Relaxed structures: AlSc on amorphous SiO2

The learned potential PET-MAD made the oxide and the electrode by melting and quenching. DFT then relaxed the atoms toward forces of 0.1 eV/Å.

A periodic stack of oxide and electrode (Al29O68Sc29Si34), relaxed in r2SCAN:
160
Lattice="10.5 0 0 0 10.5 0 0 0 26.4724" pbc="T T T"
O 2.371 7.211 0.014
Si 7.295 8.996 0.073
O 6.737 7.494 0.303
O 5.373 5.168 0.476
Si 3.379 8.242 0.75
Si 5.184 3.609 0.885
O 9.341 3.773 0.923
Si 0.237 4.618 1.019
O 6.686 3.028 1.054
Si 5.827 6.538 1.229
O 1.549 3.697 1.297
O 7.088 9.93 1.373
O 4.48 7.373 1.557
Si 8.144 3.067 1.776
O 2.659 9.235 1.793
O 2.502 1.381 2.049
O 8.591 1.541 2.029
O 4.151 3.517 2.142
O 0.056 5.67 2.23
Si 2.61 2.977 2.294
Si 7.992 0.125 2.523
O 6.727 6.147 2.516
O 9.181 9.601 2.841
Si 2.476 10.459 2.831
O 7.908 3.849 3.177
O 1.086 10.261 3.614
Si 7.455 5.311 3.704
Si 10.386 6.221 3.74
O 7.096 0.402 3.836
O 2.217 3.33 3.818
O 0.272 7.773 3.764
O 3.659 0.011 3.94
Si 10.328 9.305 3.941
O 8.826 6.029 4.202
O 4.717 7.318 4.498
O 0.986 5.498 4.684
O 6.304 5.148 4.855
Si 2.126 4.411 5.014
O 3.613 5.021 5.296
Si 4.949 5.903 5.309
Si 6.733 0.142 5.377
O 9.744 9.542 5.417
Si 3.854 0.259 5.531
O 6.463 9.043 5.617
O 5.34 0.909 5.727
Si 5.083 8.231 5.816
O 0.034 1.43 5.917
O 2.69 1.15 6.152
O 3.92 9.271 6.232
O 1.636 3.59 6.312
O 7.915 0.621 6.394
Si 9.613 0.195 6.606
Si 1.382 2.004 6.611
O 5.257 6.817 6.725
O 1.208 2.008 8.203
Sc 7.642 0.573 8.635
Al 6.559 3.472 8.814
Al 8.616 5.124 8.767
Sc 5.983 6.41 8.846
Sc 0.998 3.936 9.085
Sc 0.344 0.432 9.258
Al 2.956 6.365 9.273
Sc 8.87 8.068 9.3
Al 4.296 4.182 9.948
Al 6.337 9.073 10.281
Sc 3.544 9.483 10.338
Sc 8.779 2.606 10.415
Al 2.821 1.947 10.707
Sc 1.03 7.692 10.725
Sc 5.658 1.528 11.008
Al 6.618 4.612 11.321
Sc 9.512 5.307 11.422
Al 2.038 5.042 11.498
Sc 4.513 6.746 11.754
Sc 8.713 10.233 11.845
Al 1.1 10.306 11.819
Al 7.543 7.448 11.918
Sc 0.664 2.668 12.539
Sc 4.218 3.62 12.861
Al 3.157 0.945 13.129
Al 2.631 8.589 13.146
Sc 5.552 9.48 13.165
Sc 7.735 2.732 13.276
Sc 10.303 7.551 13.5
Sc 6.51 5.963 14.075
Sc 2.05 5.527 14.232
Al 9.22 5.017 14.269
Al 8.087 8.778 14.408
Sc 0.497 0.076 14.558
Al 5.361 1.673 14.826
Al 4.239 7.394 15.091
Al 10.006 2.761 15.181
Al 8.041 0.731 15.362
Al 3.676 10.159 15.431
Al 4.49 4.476 15.534
Al 1.648 8.115 15.745
Sc 2.433 2.542 15.843
Al 0.112 5.896 16.318
Al 8.165 6.71 16.318
Sc 7.207 3.526 16.377
Sc 6.273 9.017 16.519
Sc 9.647 9.037 17.05
Al 5.796 6.115 17.231
Al 1.86 0.022 17.31
Al 10.049 1.346 17.278
Sc 2.675 5.933 17.413
Sc 4.715 1.052 17.827
Al 3.721 8.611 17.837
Al 7.633 0.58 18.066
Al 4.526 3.972 18.243
Sc 7.529 7.813 19.125
Sc 7.088 4.531 19.49
Sc 4.528 6.554 19.748
Si 0.107 8.786 19.681
O 8.503 6.084 19.756
O 0.715 2.036 20.211
O 0.459 7.257 20.346
O 0.172 4.709 20.422
O 1.301 9.831 20.386
Si 9.864 6.109 20.639
O 9.26 9.027 20.797
Si 0.037 3.246 21.047
Si 1.193 0.751 21.126
O 8.954 2.916 21.128
O 6.521 2.978 21.622
O 7.896 0.449 21.791
O 2.473 1.448 21.926
Si 7.871 2.035 21.937
O 3.921 6.756 21.916
Si 9.203 10.001 22.078
O 10.479 0.499 22.21
O 9.236 6.175 22.171
O 3.135 4.221 22.405
O 0.718 3.269 22.54
O 6.692 7.256 22.545
Si 2.267 2.849 22.77
Si 5.138 7.286 22.997
Si 3.348 5.656 23.116
Si 7.931 6.31 23.105
Si 6.606 3.457 23.234
O 7.19 4.92 23.411
O 7.803 2.385 23.549
O 9.1 9.218 23.479
O 4.746 8.741 23.552
O 5.232 3.204 23.972
O 2.083 6.033 24.043
O 4.688 6.057 24.007
O 2.708 2.545 24.299
O 4.549 0.693 24.484
O 8.44 6.921 24.503
Si 9.356 8.24 24.731
Si 4.223 2.232 24.779
O 0.398 7.811 24.882
Si 4.951 9.686 24.858
O 6.498 9.647 25.297
Si 1.348 6.606 25.391
O 0.501 5.418 26.101
O 8.852 8.928 26.108
O 4.05 9.161 26.077
O 4.41 2.661 26.303

A periodic stack of oxide and electrode (Al29O68Sc29Si34), relaxed in r2SCAN:
160
Lattice="10.5 0 0 0 10.5 0 0 0 27.169" pbc="T T T"
O 5.863 8.7 0.09
O 5.283 1.347 0.167
O 8.199 8.085 1.022
Si 9.684 7.449 1.111
O 3.063 0.349 1.264
Si 6.834 8.878 1.36
Si 6.016 1.338 1.611
O 9.986 5.931 1.662
O 6.904 10.491 1.689
O 6.717 2.782 2.055
O 2.131 5.772 2.193
O 10.443 8.309 2.223
O 4.488 4.362 2.265
O 0.784 0.138 2.393
O 6.245 8.151 2.647
Si 2.306 0.597 2.674
O 4.788 1.653 2.703
Si 0.596 5.49 2.777
Si 5.366 3.178 2.956
Si 3.517 5.446 3.001
O 0.312 3.948 3.234
Si 10.445 9.55 3.231
O 2.027 2.057 3.367
O 4.446 6.634 3.587
O 8.965 10.155 3.587
O 2.953 10.193 3.852
Si 5.867 7.364 3.979
Si 0.762 2.703 4.17
O 0.442 6.333 4.152
O 2.896 4.691 4.274
O 5.496 3.527 4.523
O 7.034 6.33 4.47
O 9.983 1.813 4.607
O 0.633 9.23 4.649
Si 8.921 0.592 4.928
O 4.811 0.739 5.15
O 5.718 8.446 5.159
O 7.418 1.107 5.266
Si 3.388 0.014 5.37
O 1.41 3.178 5.657
Si 0.051 6.227 5.714
Si 2.432 4.441 5.753
O 9.176 5.338 5.832
Si 7.633 5.937 5.967
Si 6.058 0.958 6.128
Si 5.437 3.769 6.128
O 9.352 10.207 6.204
O 3.627 9.116 6.252
Si 0.187 9.198 6.283
O 1.522 5.645 6.401
O 10.205 7.619 6.376
O 2.467 0.778 6.463
O 6.594 4.789 6.506
O 3.882 4.322 6.563
Si 5.191 8.603 6.723
O 5.74 2.368 6.893
O 7.595 7.122 7.017
O 5.9 10.219 7.215
Sc 2.308 9.474 7.904
Sc 1.817 2.009 8.019
Sc 3.206 6.011 8.261
Sc 6.81 7.678 8.718
Al 10.427 0.008 9.156
Sc 5.166 0.29 9.388
Al 9.444 5.39 9.694
Al 1.292 7.383 9.837
Al 1.501 4.545 9.991
Al 3.934 8.265 10.039
Al 8.01 0.277 10.097
Al 5.179 5.736 10.2
Al 7.091 3.662 10.323
Sc 3.982 3.2 10.391
Sc 9.888 2.609 10.539
Sc 2.195 0.331 10.776
Sc 9.341 8.382 10.919
Al 7.471 6.293 11.158
Sc 6.23 8.848 11.757
Al 0.113 5.894 12.094
Sc 2.987 6.231 12.074
Al 10.094 0.349 12.188
Al 4.403 1.235 12.506
Sc 7.284 1.592 12.519
Al 8.622 4.245 12.643
Al 3.504 9.032 12.661
Sc 1.979 3.382 12.867
Sc 5.704 4.497 12.929
Sc 0.583 8.448 13.504
Sc 8.149 6.949 13.728
Al 5.229 7.171 13.951
Sc 2.081 0.575 14.08
Al 8.392 9.834 14.063
Sc 9.838 2.17 14.328
Al 3.442 5.239 14.749
Sc 5.282 9.966 14.665
Sc 0.56 5.69 14.978
Al 2.895 7.968 15.154
Sc 4.544 2.551 15.296
Al 7.206 1.471 15.477
Sc 7.958 4.263 15.476
Al 1.718 2.915 15.887
Al 9.421 7.967 15.936
Al 6.79 7.986 16.099
Al 0.056 10.431 16.107
Al 5.594 5.484 16.466
Al 2.983 10.343 16.77
Al 9.122 2.03 17.225
Al 5.522 0.381 17.341
Al 10.402 4.287 17.371
Sc 1.211 8.064 17.464
Sc 2.908 4.923 17.601
Sc 4.492 8.037 17.677
Sc 8.162 6.288 17.832
Sc 6.436 3.046 17.926
Sc 8.188 9.893 17.958
Al 3.617 2.196 18.067
Sc 0.99 1.208 18.517
O 8.252 9.688 19.886
Si 0.798 8.793 20.071
O 0.772 0.045 20.391
O 7.566 7.281 20.703
O 2.266 8.495 20.829
O 4.929 7.897 21.135
O 10.092 8.297 21.145
Si 8.499 8.657 21.062
O 3.181 6.031 21.227
O 5.72 5.368 21.31
Si 6.209 6.922 21.531
O 1.353 2.223 21.61
Si 3.348 7.62 21.58
O 3.638 3.561 21.815
Si 0.908 0.682 21.881
Si 4.252 5.04 21.961
O 7.965 9.13 22.543
Si 2.245 3.187 22.568
O 10.117 0.51 22.9
O 1.876 10.367 22.943
O 1.405 4.507 23.044
O 6.521 7.106 23.116
O 3.2 7.741 23.199
O 4.359 5.434 23.542
Si 7.298 8.358 23.806
O 2.621 2.386 23.915
Si 0.631 10.325 24.041
Si 3.628 6.657 24.339
Si 1.138 5.051 24.572
O 10.393 6.097 24.595
O 0.305 8.849 24.582
O 6.229 9.232 24.671
O 8.427 7.818 24.833
O 2.383 5.952 25.093
O 0.842 0.922 25.23
Si 9.984 7.568 25.184
Si 1.793 2.254 25.3
O 0.999 3.682 25.482
O 4.474 7.443 25.458
Si 5.136 8.876 25.834
O 3.989 10.031 26.02
O 2.878 1.984 26.452
O 10.257 7.544 26.774
Si 3.783 0.786 27.048
